Relaxed structures: F-43m GaP(110) on R-3m RbDyO2(10-14)

4 cells of GaP(110) on 3 of RbDyO2(10-14), with [1-10] along [20-2-1]; the film is strained by −0.9% and −4.3% in the plane and +2.1% along its normal. The learned potential PET-MAD placed the film on the substrate, for up to three pairs of terminations. DFT then relaxed up to 6 Å on each side of the interface, with the rest of the substrate held and the rest of the film rigid, and the same atoms of each slab alone.

The interface (24 Dy, 40 Ga, 48 O, 40 P and 24 Rb atoms), relaxed in r2SCAN+rVV10:
176
Lattice="0 7.6131 0 -10.3993 0 0 0 0 53.76" pbc="T T F"
Rb -8.658 4.134 7.302
Rb -5.191 4.134 7.302
Rb -1.725 4.134 7.302
O -6.937 6.509 7.59
O -3.47 6.509 7.59
O -0.004 6.509 7.59
Dy -8.668 0.283 7.851
Dy -5.202 0.283 7.851
Dy -1.736 0.283 7.851
O -6.935 1.851 7.958
O -3.469 1.851 7.958
O -0.003 1.851 7.958
O -8.668 0.466 10.027
O -5.201 0.466 10.027
O -1.735 0.466 10.027
Dy -6.934 2.004 10.235
Dy -3.468 2.004 10.235
Dy -0.001 2.004 10.235
Rb -10.396 5.701 10.239
Rb -6.93 5.701 10.239
Rb -3.464 5.701 10.239
O -8.668 3.46 10.52
O -5.201 3.46 10.52
O -1.735 3.46 10.52
O -6.933 2.028 12.572
O -3.466 2.028 12.572
O 0 2.028 12.572
Dy -8.666 3.528 12.822
Dy -5.2 3.528 12.822
Dy -1.733 3.528 12.822
Rb -8.666 7.334 12.822
Rb -5.2 7.334 12.822
Rb -1.733 7.334 12.822
O -6.933 5.027 13.071
O -3.466 5.027 13.071
O 0 5.027 13.071
O -8.666 3.607 15.126
O -5.2 3.607 15.126
O -1.733 3.607 15.126
Rb -6.933 1.3 15.376
Rb -3.466 1.3 15.376
Rb 0 1.3 15.376
Dy -6.933 5.106 15.376
Dy -3.466 5.106 15.376
Dy 0 5.106 15.376
O -8.666 6.606 15.625
O -5.2 6.606 15.625
O -1.733 6.606 15.625
O -6.933 5.185 17.68
O -3.466 5.185 17.68
O 0 5.185 17.68
Rb -8.666 2.878 17.929
Rb -5.2 2.878 17.929
Rb -1.733 2.878 17.929
Dy -8.666 6.685 17.929
Dy -5.2 6.685 17.929
Dy -1.733 6.685 17.929
O -6.933 0.571 18.179
O -3.466 0.571 18.179
O 0 0.571 18.179
O -8.666 6.763 20.233
O -5.2 6.763 20.233
O -1.733 6.763 20.233
Dy -6.933 0.65 20.483
Dy -3.466 0.65 20.483
Dy 0 0.65 20.483
Rb -6.933 4.456 20.483
Rb -3.466 4.456 20.483
Rb 0 4.456 20.483
O -8.666 2.149 20.732
O -5.2 2.149 20.732
O -1.733 2.149 20.732
O -6.952 0.73 22.761
O -3.442 0.727 22.773
O -0.01 0.721 22.787
Dy -5.207 2.167 23.019
Dy -1.728 2.234 23.047
Rb -5.226 6.029 23.041
Rb -1.745 6.071 23.033
Dy -8.67 2.196 23.075
Rb -8.594 6.097 23.221
O -6.965 3.695 23.347
O -3.441 3.707 23.32
O -0.006 3.803 23.481
O -5.202 2.171 25.245
O -8.715 2.257 25.309
O -1.707 2.267 25.294
O -5.206 5.118 25.518
Dy -6.841 3.668 25.555
Dy -3.571 3.677 25.574
Rb -3.46 7.589 25.609
Rb -0.064 0.055 25.703
Dy -0.021 3.614 25.747
Rb -6.793 7.518 26.323
O -8.452 5.031 26.417
O -1.925 4.94 26.651
P -4.302 3.211 28.409
Ga -8.565 5.058 28.35
Ga -2.78 5.084 28.368
P -9.731 3.054 28.534
P -4.274 6.943 28.491
P -9.713 7.046 28.592
Ga -8.502 1.258 29.14
Ga -3.243 1.287 29.05
P -6.965 5.082 30.31
Ga -5.51 3.277 30.44
P -1.683 5.086 30.498
Ga -5.498 6.888 30.479
P -6.744 1.277 30.578
Ga -0.36 3.208 30.623
P -1.656 1.285 30.695
Ga -0.358 6.968 30.654
Ga -8.073 5.081 32.435
Ga -8.104 1.28 32.521
P -9.424 3.189 32.527
P -4.304 3.205 32.481
Ga -2.937 5.079 32.495
P -9.418 6.979 32.545
P -4.294 6.96 32.505
Ga -3.01 1.28 32.576
P -6.855 1.277 34.475
P -1.655 1.277 34.475
Ga -5.532 3.18 34.475
Ga -0.333 3.18 34.475
P -6.855 5.084 34.475
P -1.655 5.084 34.475
Ga -5.532 6.987 34.475
Ga -0.333 6.987 34.475
Ga -8.132 1.277 36.435
Ga -2.933 1.277 36.435
P -9.455 3.18 36.435
P -4.255 3.18 36.435
Ga -8.132 5.083 36.435
Ga -2.933 5.083 36.435
P -9.455 6.987 36.435
P -4.255 6.987 36.435
P -6.855 1.277 38.396
P -1.655 1.277 38.396
Ga -5.532 3.18 38.396
Ga -0.333 3.18 38.396
P -6.855 5.084 38.396
P -1.655 5.084 38.396
Ga -5.532 6.987 38.396
Ga -0.333 6.987 38.396
Ga -8.132 1.277 40.357
Ga -2.933 1.277 40.357
P -9.455 3.18 40.357
P -4.255 3.18 40.357
Ga -8.132 5.083 40.357
Ga -2.933 5.083 40.357
P -9.455 6.987 40.357
P -4.255 6.987 40.357
P -6.881 1.277 42.334
P -1.681 1.277 42.334
Ga -5.552 3.18 42.286
Ga -0.352 3.18 42.286
P -6.881 5.083 42.334
P -1.681 5.083 42.334
Ga -5.552 6.987 42.286
Ga -0.352 6.987 42.286
P -9.463 3.178 44.243
P -4.263 3.178 44.243
P -9.463 6.984 44.243
P -4.263 6.984 44.243
Ga -8.13 1.275 44.354
Ga -2.931 1.275 44.354
Ga -8.13 5.081 44.354
Ga -2.931 5.081 44.354
Ga -5.916 3.176 45.856
Ga -0.716 3.176 45.856
Ga -5.916 6.983 45.856
Ga -0.716 6.983 45.856
P -7.046 1.272 46.469
P -1.847 1.272 46.469
P -7.046 5.079 46.469
P -1.847 5.079 46.469

The strained slab of F-43m GaP(110) alone (40 Ga and 40 P atoms), relaxed in r2SCAN+rVV10:
80
Lattice="0 7.6131 0 -10.3993 0 0 0 0 32" pbc="T T F"
P -9.646 3.188 6.928
P -4.446 3.188 6.928
P -9.646 6.994 6.928
P -4.446 6.995 6.928
Ga -8.517 1.285 7.552
Ga -3.317 1.285 7.552
Ga -8.517 5.091 7.552
Ga -3.317 5.091 7.552
Ga -5.521 3.188 9.045
Ga -0.321 3.188 9.045
Ga -5.52 6.995 9.045
Ga -0.321 6.995 9.045
P -6.859 1.285 9.158
P -1.659 1.285 9.158
P -6.859 5.092 9.158
P -1.66 5.091 9.158
Ga -8.148 1.285 11.121
Ga -2.948 1.285 11.121
P -9.481 3.188 11.07
P -4.281 3.188 11.07
Ga -8.148 5.091 11.121
Ga -2.948 5.091 11.121
P -9.481 6.995 11.07
P -4.281 6.995 11.07
P -6.855 1.285 13.058
P -1.655 1.285 13.058
Ga -5.532 3.188 13.058
Ga -0.333 3.188 13.058
P -6.855 5.092 13.058
P -1.655 5.092 13.058
Ga -5.532 6.995 13.058
Ga -0.333 6.995 13.058
Ga -8.132 1.285 15.019
Ga -2.933 1.285 15.019
P -9.455 3.188 15.019
P -4.255 3.188 15.019
Ga -8.132 5.091 15.019
Ga -2.933 5.091 15.019
P -9.455 6.995 15.019
P -4.255 6.995 15.019
P -6.855 1.285 16.98
P -1.655 1.285 16.98
Ga -5.532 3.188 16.98
Ga -0.333 3.188 16.98
P -6.855 5.092 16.98
P -1.655 5.092 16.98
Ga -5.532 6.995 16.98
Ga -0.333 6.995 16.98
Ga -8.132 1.285 18.94
Ga -2.933 1.285 18.94
P -9.455 3.188 18.94
P -4.255 3.188 18.94
Ga -8.132 5.091 18.94
Ga -2.933 5.091 18.94
P -9.455 6.995 18.94
P -4.255 6.995 18.94
P -6.881 1.285 20.918
P -1.681 1.285 20.918
Ga -5.551 3.188 20.87
Ga -0.352 3.188 20.87
P -6.881 5.091 20.918
P -1.681 5.091 20.918
Ga -5.551 6.995 20.87
Ga -0.352 6.995 20.87
P -9.462 3.186 22.827
P -4.263 3.186 22.827
P -9.462 6.993 22.827
P -4.263 6.993 22.827
Ga -8.13 1.283 22.938
Ga -2.931 1.283 22.938
Ga -8.13 5.089 22.938
Ga -2.931 5.089 22.938
Ga -5.916 3.185 24.44
Ga -0.716 3.185 24.44
Ga -5.916 6.991 24.44
Ga -0.716 6.991 24.44
P -7.046 1.28 25.052
P -1.847 1.28 25.052
P -7.046 5.087 25.052
P -1.847 5.087 25.052
